Relaxed surfaces of YCu4Al (Cmmm)

Miller indices refer to the conventional cell with roughly a = 5.0 Å, b = 8.7 Å, c = 4.1 Å. A slab's termination, or an adsorbate's site, needn't be the most stable one. Unless it was free, the lattice is the bulk crystal's, which may come from another functional.

A (110) slab (4 Al, 16 Cu and 4 Y atoms), relaxed in r2SCAN with the first 12 atoms held:
24
Lattice="4.1165 0 0 0 5.0167 0 0 0 31.3581" pbc="T T F"
Y 0 2.448 12.029
Cu 2.058 4.957 12.029
Cu 0 4.931 13.485
Al 2.058 1.164 14.218
Cu 2.058 3.673 14.218
Cu 0 2.414 14.951
Cu 2.058 2.389 16.407
Y 0 4.897 16.407
Cu 0 2.363 17.863
Cu 2.058 1.104 18.596
Al 2.058 3.613 18.596
Cu 0 4.863 19.33
Cu 2.058 2.5 7.729
Y 0 5.006 7.737
Cu 0 2.469 9.128
Cu 2.058 1.203 9.828
Al 2.058 3.746 9.848
Cu 0 4.98 10.575
Y 0 2.326 20.773
Cu 2.058 4.842 20.802
Cu 0 4.797 22.419
Cu 2.058 3.485 22.859
Al 2.058 1.017 22.995
Cu 0 2.317 23.478

A (010) slab (4 Al, 16 Cu and 4 Y atoms), relaxed in r2SCAN with the first 12 atoms held:
24
Lattice="4.1165 0 0 0 5.0762 0 0 0 31.1599" pbc="T T F"
Al 2.058 0 11.977
Y 0 2.538 11.977
Cu 0 0 13.426
Cu 2.058 1.269 14.141
Cu 2.058 3.807 14.141
Cu 0 2.538 14.855
Y 0 0 16.304
Al 2.058 2.538 16.304
Cu 0 2.538 17.753
Cu 2.058 1.269 18.468
Cu 2.058 3.807 18.468
Cu 0 0 19.183
Y 0 0 7.746
Al 2.058 2.538 7.655
Cu 0 2.538 9.112
Cu 2.058 1.254 9.804
Cu 2.058 3.822 9.804
Cu 0 0 10.552
Al 2.058 0 20.63
Y 0 2.538 20.644
Cu 0 0 22.255
Cu 2.058 1.323 22.704
Cu 2.058 3.753 22.704
Cu 0 2.538 23.328

A (100) slab (10 Al, 40 Cu and 10 Y atoms), relaxed in r2SCAN:
60
Lattice="8.233 0 0 0 8.6545 0 0 0 27.9905" pbc="T T F"
Cu 6.175 1.963 7.861
Cu 6.175 6.691 7.861
Al 6.175 4.327 8.826
Y 4.198 0 8.974
Y 8.152 0 8.974
Cu 4.124 2.969 8.993
Cu 8.226 2.969 8.993
Al 2.058 4.327 8.953
Cu 4.124 5.685 8.993
Cu 8.226 5.685 8.993
Cu 2.058 2.102 10.04
Cu 2.058 6.552 10.04
Cu 6.175 2.17 10.225
Cu 6.175 6.484 10.225
Al 2.058 0 11.391
Al 6.175 0 11.502
Cu 0.006 1.448 11.453
Cu 4.11 1.448 11.453
Y 4.128 4.327 11.496
Y 8.222 4.327 11.496
Cu 0.006 7.206 11.453
Cu 4.11 7.206 11.453
Cu 2.058 2.176 12.675
Cu 2.058 6.479 12.675
Cu 6.175 2.156 12.754
Cu 6.175 6.499 12.754
Y 0 0 13.995
Y 4.117 0 13.995
Cu 0 2.865 13.995
Cu 4.117 2.865 13.995
Al 2.058 4.327 13.989
Al 6.175 4.327 14.002
Cu 0 5.789 13.995
Cu 4.117 5.789 13.995
Cu 2.058 2.156 15.237
Cu 2.058 6.499 15.237
Cu 6.175 2.176 15.316
Cu 6.175 6.479 15.316
Al 2.058 0 16.488
Cu 4.123 1.448 16.537
Cu 8.227 1.448 16.537
Y 0.011 4.327 16.495
Y 4.105 4.327 16.495
Cu 4.123 7.206 16.537
Cu 8.227 7.206 16.537
Al 6.175 0 16.599
Cu 2.058 2.17 17.765
Cu 2.058 6.484 17.765
Cu 6.175 2.102 17.95
Cu 6.175 6.552 17.95
Y 0.081 0 19.016
Y 4.035 0 19.016
Cu 0.007 2.969 18.998
Cu 4.109 2.969 18.998
Al 6.175 4.327 19.038
Cu 0.007 5.685 18.998
Cu 4.109 5.685 18.998
Al 2.058 4.327 19.165
Cu 2.058 1.963 20.13
Cu 2.058 6.691 20.13

A (131) slab (10 Al, 40 Cu and 10 Y atoms), relaxed in r2SCAN:
60
Lattice="8.758 0 0 -0.0686 9.6408 0 0 0 26.0093" pbc="T T F"
Cu 0.055 0.466 7.994
Al 2.301 1.059 8.658
Al 6.562 5.862 8.705
Cu 7.345 8.256 8.718
Cu 6.656 1.033 8.833
Y 0.036 3.381 8.816
Cu 3.056 3.505 8.784
Cu 5.759 3.52 8.789
Y 4.39 8.235 8.84
Cu 1.42 8.271 8.751
Cu 2.332 5.856 8.859
Cu 4.416 1.679 9.74
Cu 0.004 6.5 9.745
Y 8.751 0.026 10.836
Cu 2.193 2.384 10.842
Cu 6.515 7.206 10.838
Al 6.523 2.416 10.886
Cu 1.408 4.788 10.882
Cu 7.311 4.804 10.864
Y 4.354 4.859 10.891
Al 2.136 7.235 10.89
Cu 2.886 9.638 10.874
Cu 5.739 9.622 10.916
Cu 8.721 3.033 11.922
Cu 4.306 7.86 11.945
Cu 1.429 1.306 12.983
Y 4.344 1.3 13.029
Cu 7.255 1.292 12.992
Al 2.138 3.715 13.005
Cu 6.517 3.715 13.005
Cu 2.847 6.124 13.027
Cu 5.779 6.138 13.018
Y 8.691 6.131 12.98
Cu 2.104 8.536 13.005
Al 6.483 8.536 13.005
Cu 4.313 4.398 14.087
Cu 8.659 9.211 14.065
Al 2.14 0.195 15.119
Cu 2.868 2.643 15.128
Cu 5.723 2.627 15.145
Y 8.68 2.571 15.119
Al 6.511 5.014 15.123
Cu 1.322 7.433 15.135
Cu 7.227 7.449 15.093
Cu 6.519 0.225 15.171
Cu 2.083 5.047 15.167
Y 4.283 7.404 15.173
Cu 4.272 0.93 16.264
Cu 8.618 5.752 16.27
Cu 1.944 1.574 17.151
Cu 1.22 3.925 17.226
Cu 7.275 3.911 17.221
Y 4.24 4.05 17.193
Cu 6.378 6.397 17.177
Y 8.575 8.836 17.169
Al 6.472 1.569 17.304
Cu 2.788 8.801 17.258
Cu 5.62 8.816 17.291
Al 1.975 6.371 17.351
Cu 4.221 6.964 18.016

A (201) slab (10 Al, 40 Cu and 10 Y atoms), relaxed in r2SCAN:
60
Lattice="8.6545 0 0 0 9.6721 0 0 0 26.1022" pbc="T T F"
Al 0 9.251 7.778
Cu 1.379 1.346 8.795
Cu 7.276 1.346 8.795
Y 4.327 1.465 8.817
Cu 2.271 3.79 8.845
Cu 6.383 3.79 8.845
Cu 2.984 6.117 8.814
Cu 5.671 6.117 8.814
Y 0 6.281 8.79
Cu 2.087 8.603 8.786
Cu 6.567 8.603 8.786
Al 0 3.143 9.739
Al 4.327 7.996 9.698
Cu 2.905 0.013 10.887
Cu 5.75 0.013 10.887
Cu 2.17 2.426 10.89
Cu 6.485 2.426 10.89
Y 4.327 4.812 10.905
Cu 1.414 4.857 10.897
Cu 7.24 4.857 10.897
Cu 2.172 7.265 10.88
Cu 6.482 7.265 10.88
Y 0 9.671 10.939
Al 4.327 1.764 11.983
Al 0 6.604 11.995
Y 0 3.493 13.05
Cu 2.862 3.506 13.05
Cu 5.792 3.506 13.05
Cu 2.164 1.086 13.051
Cu 6.491 1.086 13.051
Cu 2.164 5.922 13.051
Cu 6.491 5.922 13.051
Cu 1.465 8.338 13.052
Cu 7.19 8.338 13.052
Y 4.327 8.351 13.052
Al 0 0.408 14.12
Al 4.327 5.24 14.107
Cu 1.423 2.159 15.215
Y 4.327 2.173 15.163
Cu 7.232 2.159 15.215
Cu 2.155 4.579 15.222
Cu 6.5 4.579 15.222
Y 0 7.032 15.197
Cu 2.913 6.987 15.205
Cu 5.742 6.987 15.205
Cu 2.157 9.418 15.213
Cu 6.497 9.418 15.213
Al 0 3.848 16.404
Al 4.327 8.701 16.363
Y 0 0.707 17.285
Cu 2.949 0.826 17.308
Cu 5.706 0.826 17.308
Cu 2.24 3.241 17.316
Cu 6.414 3.241 17.316
Y 4.327 5.563 17.312
Cu 1.343 5.727 17.289
Cu 7.311 5.727 17.289
Cu 2.056 8.055 17.257
Cu 6.598 8.055 17.257
Al 4.327 2.593 18.325

A (130) slab (5 Al, 20 Cu and 5 Y atoms), relaxed in r2SCAN with the first 12 atoms held:
30
Lattice="4.1165 0 0 0 8.758 0 0 0 26.5922" pbc="T T F"
Cu 2.058 0.034 11.412
Cu 0 1.491 11.406
Y 0 4.413 11.412
Cu 0 7.336 11.418
Al 2.058 2.207 12.666
Cu 2.058 6.586 12.666
Y 0 0 13.92
Cu 0 2.923 13.926
Cu 2.058 4.379 13.92
Cu 0 5.835 13.914
Cu 2.058 2.172 15.174
Al 2.058 6.551 15.174
Al 2.058 2.231 7.777
Cu 2.058 6.737 7.833
Cu 0 3.033 8.832
Y 0 0.04 8.873
Cu 0 5.806 8.872
Cu 2.058 4.446 8.997
Cu 2.058 2.241 10.194
Al 2.058 6.631 10.2
Cu 0 1.429 16.396
Y 0 4.322 16.371
Cu 0 7.249 16.373
Cu 2.058 8.729 16.461
Al 2.058 2.076 17.799
Cu 2.058 6.587 17.761
Cu 2.058 4.366 18.734
Y 0 8.614 18.745
Cu 0 3.005 18.814
Cu 0 5.68 18.769

A (221) slab (12 Al, 48 Cu and 12 Y atoms), relaxed in r2SCAN:
72
Lattice="5.0167 0 0 -0.1198 18.6499 0 0 0 26.8976" pbc="T T F"
Y 4.962 0.129 7.91
Cu -0.051 13.7 8.422
Cu 2.526 4.238 8.471
Al 1.182 15.853 8.539
Al 3.732 6.41 8.612
Cu 2.476 1.812 8.677
Cu 1.155 6.354 8.741
Cu -0.037 11.269 8.706
Cu 3.656 15.853 8.703
Cu -0.002 8.566 9.025
Cu 2.36 17.975 8.958
Y 0.005 3.621 9.642
Y 2.453 13.029 9.575
Cu 2.471 8.031 9.999
Cu -0.049 17.293 10.269
Cu 1.212 10.124 10.517
Al 3.71 10.108 10.488
Al 1.282 0.807 10.62
Cu 3.801 0.792 10.581
Cu 2.515 5.493 10.602
Cu -0.044 14.828 10.582
Cu 2.544 2.956 10.92
Cu -0.039 12.29 10.884
Y 0.014 7.255 11.482
Y 2.47 16.601 11.515
Cu 2.494 11.59 12.098
Cu 0.026 2.268 12.23
Cu 2.503 9.044 12.4
Cu 1.243 13.756 12.446
Al 1.285 4.413 12.528
Cu 3.8 4.424 12.5
Al 3.74 13.76 12.479
Cu -0.066 18.421 12.528
Cu 2.548 6.557 12.843
Cu -0.019 15.917 12.82
Y 0.008 10.892 13.408
Y 2.56 1.59 13.49
Cu 0.02 5.925 14.054
Cu 2.467 15.215 14.077
Al 1.283 8.068 14.369
Cu 3.785 8.058 14.397
Cu 2.515 12.711 14.37
Al 3.725 17.372 14.419
Cu 0.065 3.438 14.498
Cu 1.205 17.376 14.452
Cu 2.543 10.214 14.668
Cu 0.074 0.892 14.8
Y 2.555 5.227 15.415
Y -0.022 14.531 15.383
Cu 2.607 0.192 16.013
Cu 0.024 9.526 15.978
Cu 0.053 6.989 16.295
Al 1.286 11.675 16.277
Cu 3.784 11.69 16.316
Cu 2.492 16.304 16.316
Cu 1.356 2.358 16.381
Al 3.875 2.374 16.41
Cu 2.497 13.839 16.628
Cu 0.097 4.451 16.898
Y 2.563 8.861 17.255
Y -0.005 18.103 17.322
Cu 2.571 3.916 17.873
Cu 0.089 13.157 17.94
Cu 2.605 1.213 18.192
Cu 1.413 6.128 18.156
Cu 0.092 10.67 18.22
Cu 3.81 15.278 18.195
Al 3.853 6.072 18.286
Cu 0.042 8.244 18.427
Al 1.267 15.279 18.359
Cu 2.5 17.432 18.475
Y 2.622 12.353 18.988
